Relaxed structures: V3N2

Films of V3N2 with (0001) faces were cut to different thicknesses. Each has the bulk's composition, and bare surfaces. The in-plane lattice was held at the bulk's, and all atoms relaxed.

The (0001) surface of V3N2 (R-3c), 4.7 Å film, relaxed in r2SCAN:
10
Lattice="4.8587 0 0 -2.4294 4.2078 0 0 0 17.4867" pbc="T T F"
N 2.429 1.403 6.695
V 3.207 0.055 7.68
V 0.873 1.402 7.68
V 3.207 2.75 7.68
N 0 0 8.744
N 0 2.805 8.743
V 1.652 0.055 9.806
V 3.985 1.403 9.806
V 1.651 2.75 9.806
N 2.429 1.403 10.792

The (0001) surface of V3N2 (R-3c), 4.7 Å film, relaxed in PBEsol:
10
Lattice="4.8366 0 0 -2.4183 4.1887 0 0 0 17.4867" pbc="T T F"
N 2.418 1.396 6.699
V 3.195 0.05 7.685
V 0.864 1.397 7.685
V 3.196 2.742 7.685
N 0 0 8.743
N 0 2.792 8.744
V 1.641 0.05 9.802
V 3.972 1.396 9.802
V 1.642 2.742 9.802
N 2.418 1.396 10.788

The (0001) surface of V3N2 (R-3c), 7.1 Å film, relaxed in r2SCAN:
15
Lattice="4.8587 0 0 -2.4294 4.2078 0 0 0 19.8439" pbc="T T F"
N 2.429 1.403 6.698
V 3.256 0.07 7.673
V 0.862 1.353 7.673
V 3.17 2.785 7.673
N 0 2.805 8.61
N 0 0 8.839
V -0.791 1.435 9.922
V 1.582 2.805 9.922
V -0.791 4.175 9.922
N 2.429 1.403 11.005
N 0 2.805 11.234
V 3.292 0.05 12.171
V 0.827 1.332 12.171
V 3.17 2.826 12.171
N 0 0 13.146

The (0001) surface of V3N2 (R-3c), 7.1 Å film, relaxed in PBEsol:
15
Lattice="4.8366 0 0 -2.4183 4.1887 0 0 0 19.8439" pbc="T T F"
N 2.418 1.396 6.707
V 3.233 0.069 7.695
V 0.862 1.354 7.695
V 3.16 2.765 7.695
N 0 2.792 8.629
N 0 0 8.836
V -0.787 1.43 9.922
V 1.573 2.792 9.922
V -0.787 4.155 9.922
N 2.418 1.396 11.008
N 0 2.792 11.215
V 3.28 0.042 12.148
V 0.815 1.327 12.148
V 3.16 2.82 12.148
N 0 0 13.137

The (0001) surface of V3N2 (R-3c), 9.4 Å film, relaxed in r2SCAN:
20
Lattice="4.8587 0 0 -2.4294 4.2078 0 0 0 22.201" pbc="T T F"
N 2.429 1.403 6.687
V 3.254 0.075 7.668
V 0.867 1.352 7.668
V 3.167 2.78 7.668
N 0 2.805 8.608
N 0 0 8.84
V -0.795 1.443 9.911
V 1.577 2.798 9.911
V -0.782 4.175 9.911
N 2.429 1.403 10.993
N 0 2.805 11.208
V 3.212 0.033 12.29
V 0.852 1.41 12.29
V 3.225 2.765 12.29
N 0 0 13.361
N 2.429 1.403 13.593
V -0.737 1.427 14.533
V 1.562 2.855 14.533
V -0.824 4.133 14.533
N 0 2.805 15.514

The (0001) surface of V3N2 (R-3c), 9.4 Å film, relaxed in PBEsol:
20
Lattice="4.8366 0 0 -2.4183 4.1887 0 0 0 22.201" pbc="T T F"
N 2.418 1.396 6.704
V 3.232 0.073 7.695
V 0.865 1.354 7.695
V 3.158 2.762 7.695
N 0 2.792 8.64
N 0 0 8.846
V -0.787 1.439 9.92
V 1.565 2.787 9.92
V -0.778 4.151 9.92
N 2.418 1.396 10.99
N 0 2.792 11.211
V 3.197 0.038 12.281
V 0.853 1.401 12.281
V 3.205 2.749 12.281
N 0 0 13.355
N 2.418 1.396 13.561
V -0.74 1.426 14.506
V 1.553 2.835 14.506
V -0.813 4.116 14.506
N 0 2.792 15.497
